Relaxed structures: Fm-3m CoSi2(111) on Pmn21 Ag3PSe4(110)

6 cells of CoSi2(111) on 1 of Ag3PSe4(110), with [1-21] along [001]; the film is strained by +4.9% and −4.8% in the plane and +0.5% along its normal. The learned potential PET-MAD placed the film on the substrate, for up to three pairs of terminations. DFT then relaxed up to 6 Å on each side of the interface, with the rest of the substrate held and the rest of the film rigid, and the same atoms of each slab alone.

The interface (30 Ag, 24 Co, 10 P, 40 Se and 48 Si atoms), relaxed in r2SCAN+rVV10:
152
Lattice="6.8173 0 0 0 10.7194 0 0 0 51.2" pbc="T T F"
Se 0.466 5.768 6.756
Se 3.986 8.657 7.268
Ag 2.898 6.308 7.508
Se 0.541 2.453 7.822
Ag 6.375 7.875 7.928
Se 4.332 4.181 8.105
P 6.553 4.445 8.361
Ag 2.72 2.291 9.183
P 3.303 9.135 9.304
Se 1.1 9.395 9.343
Se 4.274 0.363 9.844
Ag 0.044 1.088 9.914
Ag 3.007 5.153 10.205
Se 0.383 5.078 10.428
Se 4.007 7.588 10.761
Ag 6.678 7.699 10.949
Ag 3.405 1.378 12.11
Se 0.72 1.128 12.388
Ag 6.419 3.468 12.486
Se 3.877 3.959 12.486
Ag 3.01 8.347 13.02
Se 0.468 8.399 13.508
Se 4.384 10.469 13.921
P 6.604 10.498 13.889
Se 0.975 4.589 14.5
P 3.195 4.56 14.532
Se 3.877 6.659 14.913
Ag 6.419 6.711 15.401
Se 0.468 0.381 15.935
Ag 3.01 0.871 15.935
Se 4.129 3.212 16.033
Ag 6.814 2.961 16.312
Ag 3.405 7.307 17.439
Se 0.72 7.057 17.718
Ag 6.419 9.397 17.815
Se 3.877 9.887 17.815
Ag 3.01 3.557 18.35
Se 0.468 3.609 18.837
P 6.604 5.708 19.218
Se 4.384 5.679 19.251
Se 0.975 10.518 19.829
P 3.195 10.489 19.862
Se 3.877 1.869 20.243
Ag 6.419 1.921 20.73
Se 0.468 6.31 21.265
Ag 3.01 6.8 21.265
Se 4.129 9.14 21.362
Ag 6.814 8.89 21.641
Ag 3.405 2.517 22.768
Se 0.72 2.266 23.047
Ag 6.419 4.607 23.145
Se 3.877 5.097 23.145
Ag 3.01 9.486 23.679
Se 0.468 9.538 24.167
P 6.604 0.917 24.548
Se 4.384 0.888 24.58
Se 0.975 5.728 25.159
P 3.195 5.699 25.191
Se 3.877 7.798 25.572
Ag 6.419 7.85 26.06
Se 0.468 1.519 26.594
Ag 3.01 2.01 26.594
Se 4.129 4.35 26.692
Ag 6.814 4.099 26.97
Ag 3.691 8.765 28.064
Se 0.878 7.987 28.35
Se 4.13 0.569 28.459
Ag 6.517 10.226 28.535
Ag 2.859 4.642 29
Se 0.346 4.525 29.559
Se 4.322 6.776 29.669
P 6.573 6.674 29.796
Se 1.009 1.462 29.858
P 3.16 0.946 30.458
Se 3.941 2.949 31.226
Ag 6.602 2.553 31.963
Ag 5.38 6.622 32.074
Ag 1.685 10.649 32.128
Se 1.778 7.942 32.199
Se 5.256 9.672 32.243
Si 3.638 2.621 33.719
Si 0.292 4.373 33.839
Si 0.253 0.85 33.94
Si 3.698 6.112 33.871
Si 0.208 7.93 33.877
Si 3.64 9.754 33.863
Co 5.845 2.613 34.533
Co 2.487 7.922 34.539
Co 2.453 0.812 34.556
Co 2.443 4.398 34.576
Co 5.871 6.15 34.572
Co 5.899 9.741 34.589
Si 4.632 0.83 35.332
Si 4.633 4.358 35.347
Si 1.253 2.612 35.366
Si 1.222 6.162 35.372
Si 4.624 7.949 35.375
Si 1.236 9.723 35.381
Si 2.447 0.815 36.844
Si 5.859 2.596 36.831
Si 2.445 7.946 36.848
Si 2.449 4.376 36.857
Si 5.849 6.156 36.858
Si 5.851 9.747 36.863
Co 4.636 0.821 37.638
Co 1.224 2.593 37.653
Co 4.633 4.366 37.651
Co 1.224 6.164 37.654
Co 4.637 7.949 37.651
Co 1.237 9.739 37.657
Si 0.004 0.809 38.419
Si 3.402 2.592 38.423
Si 0 4.374 38.422
Si 3.414 6.16 38.419
Si 0.005 7.953 38.418
Si 3.423 9.746 38.413
Si 4.583 0.807 39.942
Si 1.174 2.594 39.942
Si 4.583 4.381 39.942
Si 1.174 6.167 39.942
Si 4.583 7.954 39.942
Si 1.174 9.74 39.942
Co 6.761 0.807 40.733
Co 3.352 2.594 40.733
Co 6.761 4.38 40.733
Co 3.352 6.167 40.733
Co 6.761 7.954 40.733
Co 3.352 9.74 40.733
Si 2.138 0.808 41.534
Si 5.547 2.594 41.534
Si 2.138 4.381 41.534
Si 5.547 6.168 41.534
Si 2.138 7.954 41.534
Si 5.547 9.741 41.534
Si 6.779 0.81 43.03
Si 3.37 2.597 43.03
Si 6.779 4.383 43.03
Si 3.37 6.17 43.03
Si 6.779 7.956 43.03
Si 3.37 9.743 43.03
Co 2.172 0.809 43.826
Co 5.581 2.596 43.826
Co 2.172 4.382 43.826
Co 5.581 6.169 43.826
Co 2.172 7.955 43.826
Co 5.581 9.742 43.826
Si 4.368 0.811 44.471
Si 0.959 2.598 44.471
Si 4.368 4.384 44.471
Si 0.959 6.171 44.471
Si 4.368 7.957 44.471
Si 0.959 9.744 44.471

The slab of Pmn21 Ag3PSe4(110) alone (30 Ag, 10 P and 40 Se atoms), relaxed in r2SCAN+rVV10:
80
Lattice="6.8173 0 0 0 10.7194 0 0 0 40.32" pbc="T T F"
Se 0.466 5.768 7.374
Se 3.986 8.657 7.886
Ag 2.898 6.308 8.126
Se 0.541 2.453 8.44
Ag 6.375 7.875 8.546
Se 4.332 4.181 8.723
P 6.553 4.445 8.979
Ag 2.72 2.291 9.8
P 3.303 9.135 9.922
Se 1.1 9.395 9.961
Se 4.274 0.363 10.461
Ag 0.044 1.088 10.531
Ag 3.007 5.153 10.822
Se 0.383 5.078 11.045
Se 4.007 7.588 11.379
Ag 6.678 7.699 11.566
Ag 3.405 1.378 12.727
Se 0.72 1.128 13.006
Ag 6.419 3.468 13.103
Se 3.877 3.959 13.103
Ag 3.01 8.347 13.638
Se 0.468 8.399 14.125
Se 4.384 10.469 14.539
P 6.604 10.498 14.506
Se 0.975 4.589 15.117
P 3.195 4.56 15.15
Se 3.877 6.659 15.531
Ag 6.419 6.711 16.018
Se 0.468 0.381 16.553
Ag 3.01 0.871 16.553
Se 4.129 3.212 16.651
Ag 6.814 2.961 16.929
Ag 3.405 7.307 18.057
Se 0.72 7.057 18.335
Ag 6.419 9.397 18.433
Se 3.877 9.887 18.433
Ag 3.01 3.557 18.967
Se 0.468 3.609 19.455
P 6.604 5.708 19.836
Se 4.384 5.679 19.868
Se 0.975 10.518 20.447
P 3.195 10.489 20.479
Se 3.877 1.869 20.86
Ag 6.419 1.921 21.348
Se 0.468 6.31 21.882
Ag 3.01 6.8 21.882
Se 4.129 9.14 21.98
Ag 6.814 8.89 22.259
Ag 3.405 2.517 23.386
Se 0.72 2.266 23.665
Ag 6.419 4.607 23.762
Se 3.877 5.097 23.762
Ag 3.01 9.486 24.297
Se 0.468 9.538 24.784
Se 4.384 0.888 25.198
P 6.604 0.917 25.165
Se 0.975 5.728 25.776
P 3.195 5.699 25.809
Se 3.877 7.798 26.19
Ag 6.419 7.85 26.677
Se 0.468 1.519 27.212
Ag 3.01 2.01 27.212
Se 4.129 4.35 27.309
Ag 6.814 4.099 27.588
Ag 3.253 8.492 28.734
Se 0.594 8.617 28.941
Se 3.797 0.396 29.253
Ag 6.409 0.343 29.502
Ag 3.466 4.387 29.784
Se 0.863 5.111 29.864
Se 4.501 6.81 30.353
P 6.708 7.067 30.396
Ag 6.142 3.167 30.489
P 3.17 1.031 31.328
Se 0.939 1.295 31.589
Ag 2.933 8.306 31.756
Se 3.976 3.022 31.869
Ag 6.315 9.904 32.18
Se 0.561 7.543 32.439
Se 3.877 10.402 32.926

The strained slab of Fm-3m CoSi2(111) alone (24 Co and 48 Si atoms), relaxed in r2SCAN+rVV10:
72
Lattice="6.8173 0 0 0 10.7194 0 0 0 24" pbc="T T F"
Si 0.256 0.819 6.699
Si 3.665 2.606 6.699
Si 0.256 4.392 6.699
Si 3.665 6.179 6.699
Si 0.256 7.965 6.699
Si 3.665 9.752 6.699
Co 2.445 0.819 7.382
Co 5.853 2.606 7.382
Co 2.445 4.392 7.382
Co 5.853 6.179 7.382
Co 2.445 7.965 7.382
Co 5.853 9.752 7.382
Si 4.641 0.819 8.163
Si 1.233 2.605 8.163
Si 4.641 4.392 8.163
Si 1.233 6.179 8.163
Si 4.641 7.965 8.163
Si 1.233 9.752 8.163
Si 2.455 0.819 9.661
Si 5.863 2.606 9.661
Si 2.455 4.392 9.661
Si 5.863 6.179 9.661
Si 2.455 7.965 9.661
Si 5.863 9.752 9.661
Co 4.647 0.819 10.461
Co 1.238 2.606 10.461
Co 4.647 4.392 10.461
Co 1.238 6.179 10.462
Co 4.647 7.965 10.461
Co 1.238 9.752 10.461
Si 0.016 0.819 11.223
Si 3.424 2.606 11.223
Si 0.016 4.392 11.223
Si 3.425 6.179 11.223
Si 0.016 7.965 11.223
Si 3.424 9.752 11.223
Si 4.599 0.819 12.75
Si 1.19 2.606 12.75
Si 4.599 4.392 12.75
Si 1.19 6.179 12.75
Si 4.599 7.965 12.75
Si 1.19 9.752 12.75
Co 6.777 0.819 13.54
Co 3.369 2.606 13.54
Co 6.777 4.392 13.54
Co 3.369 6.179 13.54
Co 6.777 7.965 13.54
Co 3.369 9.752 13.54
Si 2.154 0.82 14.341
Si 5.563 2.606 14.341
Si 2.154 4.393 14.341
Si 5.563 6.179 14.341
Si 2.154 7.966 14.341
Si 5.563 9.752 14.341
Si 6.795 0.822 15.837
Si 3.386 2.608 15.837
Si 6.795 4.395 15.837
Si 3.386 6.182 15.837
Si 6.795 7.968 15.837
Si 3.386 9.755 15.837
Co 2.189 0.821 16.634
Co 5.597 2.608 16.634
Co 2.189 4.394 16.634
Co 5.597 6.181 16.634
Co 2.189 7.967 16.634
Co 5.597 9.754 16.634
Si 4.384 0.823 17.279
Si 0.976 2.61 17.279
Si 4.384 4.396 17.279
Si 0.976 6.183 17.279
Si 4.384 7.969 17.279
Si 0.976 9.756 17.279
